Relaxed structures: amorphous Ca67Zr20La13

A learned potential made each cell by melting and quenching, and DFT then relaxed it at 0 K.

A cell of the glass, with its volume free (Ca66La12Zr20), relaxed in r2SCAN:
98
Lattice="15.5458 0 0 0 15.5458 0 0 0 15.5458" pbc="T T T"
Ca 4.069 5.603 0.052
Ca 15.512 10.726 0.504
Ca 3.196 12.956 0.539
Ca 3.898 1.867 0.691
Ca 12.185 3.851 0.781
Ca 0.553 4.17 1.102
Ca 3.828 9.306 1.055
Ca 13.252 14.001 1.104
Ca 0.864 0.125 1.188
Ca 13.123 7.699 1.231
Ca 6.387 14.894 1.527
Zr 6.598 3.466 1.657
Ca 9.734 13.628 1.803
Ca 6.662 7.261 2.235
Ca 9.406 9.642 2.278
Ca 9.97 5.751 2.752
Ca 1.054 7.625 2.805
Ca 9.553 1.8 2.869
Ca 13.472 1.579 3.136
Ca 3.971 5.093 3.636
La 1.828 11.228 3.646
Ca 13.138 10.966 3.717
Ca 5.995 11.473 3.667
La 5.983 1.992 3.841
Ca 3.719 14.619 4.13
Ca 13.969 5.248 4.176
Ca 1.528 2.42 4.371
Ca 15.508 14.172 4.36
Ca 7.452 5.144 5.08
Ca 4.051 8.631 5.063
Ca 7.852 14.428 5.167
Ca 11.661 14.475 5.165
Zr 7.638 8.641 5.327
Ca 11.096 7.757 5.377
Ca 11.129 3.397 5.723
La 9.594 11.201 5.898
Ca 15.438 9.275 6.374
Ca 1.571 5.931 6.543
La 2.687 11.975 6.539
Ca 14.281 1.845 6.972
Ca 7.949 2.007 7.019
Ca 4.365 2.971 7.032
Ca 1.892 0.099 7.369
La 6.292 11.039 7.511
Ca 14.47 13.052 7.547
Ca 5.544 6.604 7.656
Zr 8.648 8.492 7.805
La 5.336 14.624 7.756
Ca 13.29 5.704 7.858
La 9.375 5.527 8.3
Ca 11.068 0.464 8.441
Zr 11.179 12.682 8.515
Zr 8.322 13.377 8.458
Ca 12.272 9.273 8.618
Ca 2.947 9.177 9.035
Ca 1.364 3.679 9.33
Zr 9.302 10.681 9.387
La 7.588 0.321 10.039
La 6.611 3.76 10.041
Ca 2.608 13.159 10.119
Zr 10.016 3.247 10.328
Ca 15.221 10.922 10.258
Ca 15.506 7.003 10.423
La 6.71 8.619 10.449
Zr 12.869 13.951 10.519
Ca 15.475 0.374 10.588
Ca 3.979 1.328 10.55
La 13.288 3.385 10.566
Zr 9.96 8.34 10.831
Zr 11.562 5.947 11.136
Ca 6.249 12.53 11.074
Zr 9.872 13.882 11.079
Zr 11.686 11.398 11.291
Ca 3.86 6.185 11.426
Zr 8.688 5.69 11.664
Zr 11.533 0.906 11.811
Zr 8.727 1.609 12.662
Ca 13.406 8.982 12.821
Ca 3.351 10.46 12.865
Ca 8.896 10.896 12.852
Ca 1.851 3.435 13.097
Zr 10.963 3.603 13.072
Ca 15.075 12.925 13.196
Zr 11.931 13.911 13.347
La 5.93 3.418 13.392
Ca 2.355 15.235 13.359
Ca 5.908 15.212 13.477
Ca 14.004 5.307 13.569
Ca 6.573 7.862 13.938
Ca 14.146 1.302 13.969
Ca 10.422 7.483 14.14
Zr 9.008 14.369 14.119
Ca 1.246 7.559 14.228
Zr 10.951 0.878 14.889
Ca 8.635 4.801 15.138
Ca 11.588 11.111 15.177
Ca 6.704 11.618 15.393
Zr 8.116 1.569 15.46

A cell of the glass, with its volume free (Ca68La14Zr20), relaxed in r2SCAN:
102
Lattice="15.7618 0 0 0 15.7618 0 0 0 15.7618" pbc="T T T"
Ca 15.547 14.927 0.698
Ca 1.821 11.557 0.764
Ca 12.614 12.412 0.995
Ca 12.281 1.966 1.104
Ca 9.626 5.712 1.241
Ca 14.827 8.842 1.318
La 1.113 5.707 1.437
Ca 3.103 2.224 1.702
Ca 5.075 5.422 1.759
Ca 11.128 8.842 1.855
Ca 8.716 11.841 1.85
Ca 7.892 2.65 2.168
Ca 6.849 8.516 2.339
Ca 5.822 15.382 2.628
Ca 4.823 11.876 2.927
Ca 13.207 5.399 3.022
Ca 2.922 8.606 3.123
Ca 15.472 2.547 3.24
Ca 9.912 15.354 3.256
Ca 1.826 14.336 3.682
Ca 15.161 11.461 3.843
Zr 10.46 3.578 3.944
Ca 13.533 15.026 3.875
Zr 2.447 4.601 4.281
Zr 7.701 5.521 4.298
La 0.209 7.183 4.422
Ca 11.531 11.919 4.419
Zr 5.279 3.666 4.578
Zr 10.548 6.253 4.893
La 9.191 8.96 4.903
La 12.985 8.572 5.06
Zr 4.846 6.484 5.25
Ca 7.962 12.765 5.432
La 2.904 1.663 5.486
Ca 5.579 9.697 5.703
La 7.396 1.349 5.76
Zr 10.866 1.583 5.836
Ca 2.11 10.904 6.149
Ca 4.66 13.888 6.304
Zr 12.403 4.225 6.369
Zr 0.324 4.157 6.569
La 14.346 1.275 6.729
Zr 9.225 4.095 6.657
Zr 1.923 7.096 6.807
Zr 7.657 7.154 6.832
Zr 3.412 4.579 7.114
La 10.906 14.61 7.076
Zr 14.403 6.449 7.24
La 14.011 13.161 7.262
Zr 6.407 4.625 7.429
Ca 1.468 14.658 7.604
Ca 15.044 9.585 7.844
Ca 11.336 10.652 7.754
Ca 11.081 7.163 8.037
Zr 4.855 7.234 8.12
Zr 8.991 1.509 8.38
Ca 7.796 10.218 8.439
Ca 4.924 1.642 8.634
Zr 11.961 1.714 8.569
Ca 7.269 14.336 8.905
Zr 13.993 4.001 8.984
Zr 0.894 5.418 9.083
Ca 4.3 11.008 9.053
La 0.852 2.081 9.501
La 10.652 4.213 9.755
Ca 7.729 6.48 10.091
La 0.941 12.106 10.147
Ca 1.866 8.363 10.201
Ca 13.765 15.03 10.207
Ca 10.345 13.087 10.258
Ca 4.05 5.035 10.546
Ca 3.805 14.421 10.525
Ca 13.69 7.206 10.707
Ca 13.336 11.168 10.909
Ca 7.215 2.951 11.237
Ca 10.008 9.283 11.186
Ca 10.103 0.594 11.387
Ca 5.226 8.463 11.849
Ca 6.948 11.707 11.758
La 0.378 4.823 11.927
Ca 13.215 2.646 12.163
Ca 3.338 1.948 12.453
Ca 0.699 15.082 12.639
Ca 6.664 15.235 12.626
La 2.97 11.632 12.73
Ca 10.529 6.119 12.908
Ca 0.692 8.362 13.72
Ca 10.158 12.213 13.812
Ca 15.054 11.976 13.933
Ca 12.641 15.088 13.95
Ca 6.905 5.686 14.023
Ca 12.443 9.161 14.112
Ca 3.219 5.249 14.236
Ca 9.708 2.856 14.272
Ca 8.316 9.047 14.639
Ca 0.25 2.504 14.913
Ca 5.926 2.209 15.006
Ca 13.634 5.52 14.977
Ca 5.982 12.197 15.185
Ca 3.433 14.833 15.223
Ca 4.223 8.792 15.377
Ca 8.849 15.244 15.548

A cell of the glass, with its volume free (Ca66La12Zr20), relaxed in r2SCAN:
98
Lattice="15.5844 0 0 0 15.5844 0 0 0 15.5844" pbc="T T T"
Ca 15.11 12.746 0.061
Zr 10.705 9.486 0.205
Ca 12.997 3.174 0.256
Ca 4.792 9.084 0.339
Zr 12.735 6.976 0.522
Ca 0.418 5.229 0.959
Zr 13.549 9.813 0.977
Zr 11.89 12.256 1.238
Ca 7.017 3.35 1.82
Ca 9.701 6.607 1.907
La 7.748 9.863 1.898
La 4.46 12.417 2.011
La 5.644 15.276 1.993
Ca 1.422 9.099 2.053
Ca 4.207 5.98 2.157
Ca 8.8 13.385 2.18
Ca 10.088 1.26 2.464
Ca 3.018 2.389 2.589
Ca 13.367 15.147 2.635
Ca 1.631 14.499 2.669
La 10.828 10.008 3.426
Ca 11.906 4.314 3.5
Ca 15.132 2.441 3.699
Ca 13.852 7.579 3.696
Ca 14.596 11.675 3.831
Ca 7.285 6.604 4.435
Ca 4.599 9.13 4.354
Ca 1.435 5.597 4.592
Ca 6.672 12.375 4.88
Ca 11.006 13.433 5.122
Ca 5.409 3.543 5.209
Ca 7.812 0.346 5.288
Ca 4.083 15.455 5.306
La 8.743 9.678 5.91
Ca 2.818 12.107 5.866
Ca 12.075 1.299 6.011
Ca 11.016 7.012 6.048
Ca 15.391 14.844 6.023
Ca 0.852 8.905 6.157
Ca 9.243 3.638 6.399
Ca 2.094 2.642 6.738
Ca 12.54 10.4 6.8
Ca 13.895 4.588 6.863
Ca 3.855 6.511 7.074
Ca 5.6 9.937 8.096
Ca 7.236 6.241 8.162
Ca 5.943 13.718 8.189
Ca 9.403 12.29 8.278
Ca 0.153 11.852 8.62
Ca 5.613 2.206 8.676
Ca 2.463 14.947 8.729
La 9.184 0.322 8.827
La 14.158 7.758 8.875
Ca 12.738 14.444 8.924
Zr 10.782 5.51 9.095
Ca 15.072 1.744 9.185
Zr 11.414 2.541 9.352
Ca 1.232 5.149 9.405
La 9.394 8.763 9.513
Zr 8.711 3.603 9.844
Ca 2.274 8.726 9.915
Zr 13.506 4.867 10.401
Ca 12.407 10.883 10.467
Ca 4.61 5.338 10.971
Ca 3.625 12.318 11.094
Zr 11.829 7.321 11.189
Ca 7.552 11.693 11.358
Ca 2.902 1.726 11.472
Ca 6.47 15.224 11.523
Zr 9.718 1.54 11.731
Zr 11.019 4.196 11.791
Zr 15.07 7.114 11.776
Ca 10.421 13.753 11.831
La 8.435 6.324 11.957
Ca 5.425 8.857 11.955
Ca 0.037 14.201 11.966
Ca 15.441 10.403 12.184
Ca 13.126 1.646 12.287
Zr 10.162 9.886 12.629
Ca 6.818 3.032 12.701
Ca 0.408 4.019 12.942
Zr 13.187 5.72 13.484
Zr 12.862 8.732 13.628
La 2.439 7.145 13.708
Zr 10.359 7.021 14.075
Zr 12.305 11.595 14.103
Zr 7.913 9.355 14.151
Ca 2.457 11.079 14.395
Ca 3.581 14.846 14.481
Ca 8.168 0.062 14.746
Zr 15.345 7.98 14.709
Zr 9.438 12.031 14.748
Ca 3.899 3.487 14.781
Ca 9.752 3.684 14.813
La 6.314 12.276 14.755
Ca 11.84 15.052 14.927
La 6.867 6.485 14.968
Ca 0.417 1.094 15.35

A cell of the glass, with its volume free (Ca68La14Zr20), relaxed in r2SCAN:
102
Lattice="15.7457 0 0 0 15.7457 0 0 0 15.7457" pbc="T T T"
Ca 1.563 4.101 0.033
Ca 7.658 4.154 0.024
Ca 13.578 6.665 0.289
Ca 4.605 6.513 0.564
Zr 1.516 0.874 0.656
La 0.357 13.566 0.776
La 1.157 7.564 0.858
La 4.473 2.148 1.03
Ca 8.326 7.956 0.981
Ca 3.932 14.237 1.026
Ca 6.37 11.15 1.144
Ca 7.509 15.061 1.092
Ca 2.594 10.769 1.249
Ca 9.997 11.757 1.608
Ca 11.356 4.089 1.773
Zr 14.953 9.714 1.992
La 14.472 0.763 2.51
La 13.677 12.31 2.482
La 14.996 3.975 2.872
Ca 11.748 8.504 2.879
Ca 10.972 15.238 2.989
Zr 2.047 5.626 3.129
Zr 2.097 2.525 3.207
Ca 7.968 2.041 3.303
Zr 1.582 14.967 3.362
Zr 14.988 7.146 3.556
Ca 5.159 8.347 3.638
Ca 5.218 4.563 3.877
Ca 8.916 5.771 3.891
Zr 0.778 11.92 4.115
La 1.571 8.722 4.297
Ca 7.646 13.233 4.267
Ca 4.16 12.1 4.362
Ca 8.486 9.7 4.482
Ca 4.677 0.283 4.624
Zr 14.162 9.885 4.824
Zr 14.785 14.363 5.069
Ca 10.962 2.619 5.369
Ca 12.536 5.708 5.353
Ca 11.594 12.231 5.374
Zr 0.86 1.029 5.602
Ca 0.599 4.52 6.028
Zr 1.795 13.817 6.219
Ca 8.909 15.545 6.629
Ca 3.566 6.689 6.662
La 13.967 1.656 6.829
La 7.622 3.602 6.804
La 7.398 6.687 6.775
Zr 15.129 12.052 6.819
Ca 3.791 2.944 6.921
Ca 10.948 8.456 6.907
Ca 5.836 9.992 7.144
Ca 2.13 10.352 7.192
Ca 15.048 7.782 7.295
Ca 5.628 13.709 7.732
Ca 9.05 11.703 8.02
Zr 0.015 14.883 8.21
Ca 12.297 14.246 8.386
Zr 1.07 1.974 8.534
La 10.119 5.284 8.639
Zr 3.082 15.661 8.64
Ca 13.1 10.596 8.696
La 13.439 4.69 8.922
Ca 10.588 1.854 9.151
Ca 6.388 1.389 9.377
Ca 5.517 5.177 9.614
Ca 1.521 5.207 9.802
Ca 2.444 12.564 9.768
Ca 8.339 8.4 10.034
Ca 4.122 8.561 10.133
La 14.487 1.932 10.582
Zr 3.348 2.199 10.594
Ca 8.47 14.492 10.617
Ca 0.351 9.161 10.681
Ca 6.13 11.612 10.762
Ca 12.141 7.838 11.022
Zr 1.399 0.031 11.106
Ca 14.646 12.897 11.296
Zr 4.388 15.134 11.273
Ca 10.938 11.625 11.444
Ca 8.251 3.888 11.638
Ca 11.844 15.552 12.028
Ca 11.767 3.74 12.177
Zr 1.251 2.746 12.63
Ca 14.8 5.684 12.66
Ca 2.481 6.694 13.059
Ca 6.484 6.97 13.063
Ca 4.584 3.805 13.211
Ca 2.303 13.039 13.345
Ca 6.789 0.945 13.391
Zr 3.191 0.66 13.65
Ca 8.258 10.101 13.631
La 15.515 15.739 13.655
Ca 4.198 9.857 13.787
Ca 5.785 13.325 13.837
Ca 10.266 6.428 14.013
Ca 9.335 13.539 14.152
Ca 15.569 10.287 14.284
Ca 11.974 9.924 14.829
Ca 13.961 2.726 15.025
Ca 10.279 1.42 15.082
Ca 12.737 13.822 15.15

A cell of the glass, with its volume free (Ca66La12Zr20), relaxed in r2SCAN:
98
Lattice="15.5582 0 0 0 15.5582 0 0 0 15.5582" pbc="T T T"
La 13.996 14.412 0.077
Zr 12.841 7.143 0.342
Zr 10.122 8.968 0.287
Zr 11.829 4.092 0.501
Zr 15.375 5.192 0.633
La 7.226 4.463 0.782
Ca 6.99 11.844 1.304
Zr 10.11 6.289 1.488
Zr 9.286 2.401 1.609
Zr 1.236 2.628 1.651
Ca 3.161 5.694 1.657
Ca 6.884 7.891 1.927
Ca 9.912 14.601 2.058
Zr 12.085 1.567 2.314
Ca 3.585 9.855 2.256
Ca 0.446 11.613 2.274
Ca 6.406 0.171 2.483
Zr 12.203 8.901 2.46
Ca 2.723 14.744 2.522
Zr 14.089 3.735 2.831
Ca 12.646 12.418 2.768
La 14.723 0.256 2.899
La 15.431 7.649 2.899
La 9.785 10.542 3.061
Zr 12.544 6.192 3.279
Zr 10.915 4 3.564
Ca 4.355 2.883 3.664
Ca 7.524 4.637 4.487
La 9.916 7.605 4.61
Ca 1.187 4.571 4.768
Ca 7.944 13.368 4.904
Ca 9.295 1.508 5.065
Ca 4.351 6.866 5.063
Ca 6.48 9.959 5.057
Ca 13.06 9.849 5.489
Ca 3.81 12.757 5.498
Ca 15.42 13.156 5.516
Ca 1.46 9.58 5.619
Ca 11.844 14.446 5.557
Ca 1.707 0.953 5.68
Ca 13.321 2.381 5.809
Ca 5.827 0.506 6.384
Ca 13.896 6.271 6.389
Ca 10.62 4.851 7.034
Ca 9.49 10.948 7.065
Ca 4.208 3.747 7.518
Ca 7.443 7.047 7.584
Ca 1.907 6.666 8.038
Ca 4.306 9.572 8.155
Ca 9.302 15.028 8.233
Ca 12.823 12.177 8.427
Ca 6.394 12.7 8.424
Ca 0.402 3.27 8.468
Ca 14.655 15.307 8.615
Ca 7.753 2.97 8.667
Ca 1.345 12.032 8.737
Ca 11.128 8.375 8.966
Ca 14.818 8.938 8.985
Ca 3.27 15.417 8.997
Ca 11.795 2.011 9.275
Ca 13.211 5.318 10.144
Ca 5.009 6.384 10.364
Ca 7.301 9.537 10.563
Ca 9.979 12.587 10.684
Ca 9.438 5.481 10.948
La 6.42 0.039 10.983
Ca 3.05 2.743 11.284
Ca 2.171 9.262 11.405
Ca 4.132 12.401 11.372
Ca 1.108 5.782 11.61
Ca 0.984 14.471 11.698
Ca 14.076 11.687 11.837
Ca 14.835 2.161 11.935
La 9.685 0.919 11.976
Ca 6.412 3.417 12.389
La 12.525 15.036 12.433
Ca 13.703 8.013 12.495
Ca 10.489 9.482 12.571
Zr 4.23 0.027 12.771
Zr 11.783 3.447 12.931
Ca 7.335 12.498 13.041
Zr 14.018 4.92 13.695
Ca 7.693 7.139 13.809
Ca 4.051 5.976 13.897
Zr 10.866 6.232 14.009
Zr 9.308 3.491 14.173
Ca 4.884 9.713 14.183
Ca 1.507 11.883 14.295
Zr 1.369 3.568 14.384
La 7.562 0.494 14.603
Ca 10.552 12.683 14.716
Ca 1.435 0.272 14.789
Ca 1.011 8.106 14.92
Zr 11.249 1.208 15.017
La 4.537 13.887 14.962
La 4.371 2.151 15.332
Ca 13.386 10.478 15.274
Zr 14.243 2.332 15.478

A cell of the glass, with its volume free (Ca68La14Zr20), relaxed in r2SCAN:
102
Lattice="15.7369 0 0 0 15.7369 0 0 0 15.7369" pbc="T T T"
Ca 15.373 9.55 0.089
Ca 12.368 6.851 0.235
Ca 11.259 10.394 0.307
Ca 7.296 10.264 0.522
Ca 13.842 12.894 0.581
Zr 4.317 6.284 0.832
Ca 1.683 13.016 0.759
Ca 0.621 6.134 0.881
Zr 9.139 6.981 0.898
Ca 9.639 13.661 0.941
Ca 5.771 13.662 0.969
Ca 12.439 0.367 1.528
Ca 7.67 1.208 1.622
Ca 0.06 1.913 1.597
Ca 3.543 9.428 1.65
La 10.409 3.513 1.814
Ca 3.413 0.416 2.088
Zr 7.081 4.91 2.106
La 3.08 3.952 2.508
Zr 6.775 7.771 2.56
Ca 13.618 4.706 3.214
La 9.766 9.16 3.275
Zr 10.035 6.022 3.57
Ca 0.152 10.799 3.572
Ca 13.113 8.225 3.672
Ca 12.11 12.462 3.769
Zr 4.68 6.295 3.864
Ca 3.515 12.548 3.94
Ca 15.502 14.568 3.856
Ca 7.83 11.954 4.048
Ca 1.356 7.156 4.233
Ca 9.913 15.681 4.34
La 5.279 2.882 4.405
Zr 8.406 3.319 4.581
Ca 6.402 15.269 4.726
Ca 13.115 1.522 4.877
Zr 7.405 6.108 5.11
La 5.442 9.309 5.09
Ca 0.757 3.316 5.159
Ca 2.835 0.116 5.69
Zr 11.036 4.157 5.729
Zr 8.34 8.926 6.141
Zr 10.799 7.183 6.305
Zr 13.394 5.876 6.736
Zr 3.899 5.736 6.781
Ca 14.727 9.105 6.82
Ca 11.308 10.593 6.781
Ca 0.917 12.403 6.997
Zr 6.333 3.906 7.113
La 2.976 9.063 7.094
Ca 4.614 12.999 7.312
Ca 12.254 14.315 7.283
Ca 8.57 13.236 7.436
Ca 9.761 1.798 7.61
Ca 15.564 0.122 7.671
Zr 8.706 5.245 7.681
Zr 6.319 7.202 7.731
Ca 0.786 5.989 7.767
La 13.824 3.111 8.02
Ca 2.852 2.719 8.176
Ca 6.071 0.667 8.256
La 6.581 10.359 8.595
Zr 11.229 5.122 8.671
La 9.503 8.426 9.028
Zr 5.136 4.892 9.47
La 12.583 8.005 9.503
Zr 3.945 7.456 9.598
Ca 14.146 11.717 9.632
Zr 13.989 5.465 9.927
Ca 3.052 10.96 10.274
Ca 2.125 14.662 10.275
Ca 0.434 8.553 10.351
La 10.534 11.416 10.523
Ca 7.942 2.915 10.655
Ca 9.547 15.035 10.694
Ca 13.475 15.016 10.735
Ca 1.941 5.132 10.835
Ca 5.909 13.573 10.777
Ca 7.752 6.381 10.981
Ca 11.878 2.576 11.132
Ca 15.717 2.282 11.198
Ca 4.325 1.981 11.462
Ca 6.039 9.302 11.961
Ca 11.33 5.925 12.258
La 4.804 5.339 12.743
Ca 13.175 9.501 12.782
Ca 0.252 12.189 12.928
Ca 15.022 6.293 13.076
La 11.837 12.895 13.185
Ca 9.543 8.85 13.334
Ca 8.208 12.372 13.386
Ca 6.926 0.189 13.629
Ca 2.683 8.207 13.649
Ca 4.177 11.913 13.861
Ca 10.625 0.666 14.122
Ca 2.964 15.56 14.083
Ca 14.794 15.704 14.141
Ca 8.673 4.104 14.308
Ca 1.788 3.508 14.375
Ca 13.328 3.409 14.758
La 6.557 6.993 15.002
Ca 5.191 2.981 15.478
